Relaxed surfaces of Sc3B4O (R-3m)

Miller indices refer to the conventional cell with roughly a = 3.1 Å, c = 28.9 Å. A slab's termination, or an adsorbate's site, needn't be the most stable one. Unless it was free, the lattice is the bulk crystal's, which may come from another functional.

A (0001) slab (8 B, 2 O and 6 Sc atoms), relaxed in r2SCAN with the first 8 atoms held:
16
Lattice="3.1322 0 0 -1.5661 2.7126 0 0 0 32.879" pbc="T T F"
B 1.566 0.904 12.683
B 0 1.808 12.74
Sc 0 0 14.438
O 1.566 0.904 15.772
Sc 0 1.808 17.107
B 0 0 18.805
B 1.566 0.904 18.862
Sc 0 1.808 20.601
Sc 0 0 7.45
B 1.566 0.904 9.166
B 0 1.808 9.166
Sc 0 0 10.945
B 0 0 22.294
B 1.566 0.904 22.324
Sc 0 1.808 24.309
O 0 0 25.112

A (0001) slab (16 B, 4 O and 12 Sc atoms), relaxed in r2SCAN:
32
Lattice="3.1322 0 0 0 5.4251 0 0 0 34.2133" pbc="T T F"
O 0 5.418 7.743
Sc 1.566 0.826 8.68
Sc 0 3.703 8.771
B 1.566 2.692 10.441
B 0 1.806 10.525
B 1.566 4.54 10.488
B 0 0.018 10.597
Sc 1.566 0.902 12.28
Sc 0 3.62 12.255
B 0 1.811 14.027
B 1.566 4.521 14.013
B 0 0.001 14.081
B 1.566 2.713 14.071
Sc 1.566 0.904 15.774
Sc 0 3.62 15.764
O 0 1.809 17.113
O 1.566 4.52 17.1
Sc 0 0 18.439
Sc 1.566 2.709 18.449
B 1.566 0.903 20.132
B 0 3.617 20.143
B 0 1.808 20.2
B 1.566 4.518 20.187
Sc 0 0.002 21.933
Sc 1.566 2.709 21.958
B 1.566 0.886 23.616
B 0 1.79 23.726
B 1.566 4.523 23.688
B 0 3.637 23.773
Sc 1.566 2.626 25.442
Sc 0 0.078 25.533
O 1.566 0.912 26.47

A (01-18) slab (20 B, 5 O and 15 Sc atoms), relaxed in r2SCAN:
40
Lattice="3.1322 0 0 0 12.0654 0 0 0 24.3256" pbc="T T F"
B 0 5.363 7.646
B 1.566 0.862 7.686
Sc 0 2.776 7.743
Sc 1.566 7.184 7.74
O 0 8.845 7.789
Sc 1.566 10.429 7.944
B 1.566 4.75 8.14
B 0 0.301 8.199
B 1.566 3.652 9.61
B 0 11.268 9.68
Sc 1.566 1.158 10.026
Sc 0 5.567 9.96
O 1.566 7.193 9.961
Sc 0 8.794 10.071
B 0 3.072 10.296
B 1.566 10.675 10.351
B 0 2.041 11.797
B 1.566 9.654 11.84
Sc 1.566 3.936 12.06
O 0 5.56 12.163
Sc 0 11.593 12.163
Sc 1.566 7.185 12.265
B 1.566 1.467 12.485
B 0 9.079 12.529
B 1.566 0.446 13.974
B 0 8.049 14.03
Sc 0 2.327 14.254
Sc 1.566 9.963 14.3
O 1.566 3.928 14.365
Sc 0 5.554 14.366
B 0 11.918 14.645
B 1.566 7.468 14.715
B 0 10.819 16.127
B 1.566 6.371 16.186
Sc 1.566 0.691 16.382
O 0 2.276 16.537
Sc 1.566 3.937 16.586
Sc 0 8.344 16.583
B 1.566 10.259 16.64
B 0 5.758 16.679

A (0 1 -1 11) slab (48 B, 12 O and 36 Sc atoms), relaxed in r2SCAN:
96
Lattice="3.1322 0 0 0 27.7255 0 0 0 26.2373" pbc="T T F"
O 0 0.372 7.607
Sc 1.566 1.618 7.782
Sc 0 15.644 7.788
B 1.566 4.137 8
B 0 18.028 8.005
Sc 0 5.974 8.33
B 0 3.508 8.44
B 1.566 17.381 8.399
Sc 1.566 19.862 8.354
B 0 8.501 8.636
B 1.566 22.386 8.643
B 1.566 7.836 9.033
Sc 1.566 10.278 8.985
B 0 21.711 9.049
Sc 0 24.152 8.982
O 0 11.848 9.335
O 1.566 25.724 9.356
Sc 0 27.316 9.515
Sc 1.566 13.401 9.591
B 1.566 15.965 9.629
B 0 2.19 9.728
B 0 15.312 10.228
B 1.566 1.456 10.254
B 1.566 6.537 10.32
Sc 0 17.873 10.349
B 0 20.407 10.328
Sc 1.566 4.018 10.35
B 0 5.864 10.912
B 1.566 19.725 10.913
Sc 0 8.372 10.953
Sc 1.566 22.24 10.96
O 1.566 9.979 11.196
O 0 23.854 11.199
B 1.566 0.179 11.519
Sc 0 11.543 11.545
B 0 14.064 11.511
Sc 1.566 25.405 11.542
B 1.566 13.388 12.105
B 0 27.254 12.124
Sc 0 2.06 12.169
B 0 4.607 12.231
Sc 1.566 15.92 12.172
B 1.566 18.463 12.228
B 1.566 3.924 12.824
Sc 1.566 6.437 12.774
B 0 17.78 12.821
Sc 0 20.294 12.776
O 0 8.025 13.116
O 1.566 21.886 13.121
B 1.566 12.131 13.416
B 0 25.987 13.413
Sc 1.566 9.617 13.461
Sc 0 23.474 13.464
B 0 11.448 14.009
B 1.566 25.304 14.006
Sc 1.566 0.126 14.068
B 1.566 2.657 14.114
Sc 0 13.991 14.066
B 0 16.524 14.132
B 0 2.006 14.718
Sc 0 4.506 14.695
B 1.566 15.848 14.727
Sc 1.566 18.368 14.692
O 1.566 6.057 15.038
O 0 19.932 15.041
Sc 0 7.672 15.277
B 0 10.187 15.324
Sc 1.566 21.539 15.284
B 1.566 24.047 15.325
B 1.566 9.504 15.909
Sc 1.566 12.038 15.888
B 0 23.374 15.917
Sc 0 25.893 15.887
B 0 0.729 15.984
B 1.566 14.6 16.01
B 1.566 27.721 16.509
B 0 13.946 16.608
Sc 0 16.51 16.646
Sc 1.566 2.595 16.723
O 0 4.187 16.881
O 1.566 18.063 16.902
B 1.566 8.2 17.188
B 0 22.075 17.204
Sc 1.566 5.759 17.256
Sc 0 19.634 17.252
B 0 7.525 17.595
B 1.566 21.41 17.601
B 0 12.53 17.839
B 1.566 26.403 17.797
Sc 0 10.049 17.883
Sc 1.566 23.937 17.908
B 1.566 11.883 18.233
B 0 25.774 18.237
Sc 1.566 14.267 18.449
Sc 0 0.568 18.455
O 1.566 1.814 18.63

A (01-15) slab (40 B, 10 O and 30 Sc atoms), relaxed in r2SCAN:
80
Lattice="3.1322 0 0 0 21.3251 0 0 0 27.1834" pbc="T T F"
Sc 0 12.972 7.519
B 0 0.096 7.697
B 1.566 11.195 7.789
B 1.566 21.277 8.136
B 0 10.754 8.438
Sc 0 19.234 8.435
Sc 1.566 8.825 8.553
O 1.566 17.723 8.601
O 0 7.283 8.687
Sc 0 16.19 8.94
Sc 1.566 5.668 8.958
B 1.566 14.293 9.109
B 0 3.892 9.21
Sc 0 1.409 9.746
B 1.566 3.386 9.795
B 0 13.88 9.856
B 1.566 20.648 9.881
Sc 1.566 11.958 10.037
B 0 9.997 10.091
B 0 20.209 10.669
Sc 1.566 18.296 10.84
B 1.566 9.551 10.869
Sc 0 7.673 10.97
O 0 16.671 11.071
O 1.566 6.096 11.151
B 1.566 2.553 11.419
Sc 0 4.513 11.437
Sc 1.566 15.101 11.406
B 0 13.194 11.569
Sc 1.566 0.165 12.242
B 0 2.102 12.194
B 1.566 12.764 12.362
B 0 19.518 12.355
B 1.566 8.862 12.54
Sc 0 10.814 12.451
B 1.566 19.092 13.157
B 0 8.443 13.332
Sc 0 17.161 13.286
Sc 1.566 6.531 13.409
O 0 4.912 13.592
O 1.566 15.574 13.592
Sc 1.566 3.293 13.774
B 0 1.381 13.852
Sc 0 13.988 13.898
B 1.566 12.057 14.027
B 1.566 0.962 14.644
Sc 0 20.335 14.732
B 0 11.631 14.828
B 1.566 18.385 14.821
Sc 1.566 9.659 14.941
B 0 7.722 14.989
B 0 17.955 15.614
Sc 0 5.311 15.746
B 1.566 7.271 15.765
Sc 1.566 16.048 15.778
O 1.566 3.728 16.032
O 0 14.478 16.112
Sc 0 2.151 16.214
B 1.566 0.273 16.314
Sc 1.566 12.853 16.344
B 0 10.94 16.514
Sc 1.566 19.191 17.147
B 0 21.152 17.092
B 1.566 10.501 17.303
B 0 17.269 17.327
B 1.566 6.438 17.388
Sc 0 8.414 17.438
B 0 5.932 17.973
B 1.566 16.856 18.074
Sc 1.566 4.156 18.226
Sc 0 14.958 18.243
O 0 2.54 18.496
Sc 1.566 0.999 18.63
O 1.566 13.426 18.582
Sc 0 11.915 18.749
B 0 20.395 18.745
B 1.566 9.872 19.047
B 1.566 19.954 19.394
B 0 9.728 19.486
Sc 0 18.177 19.664
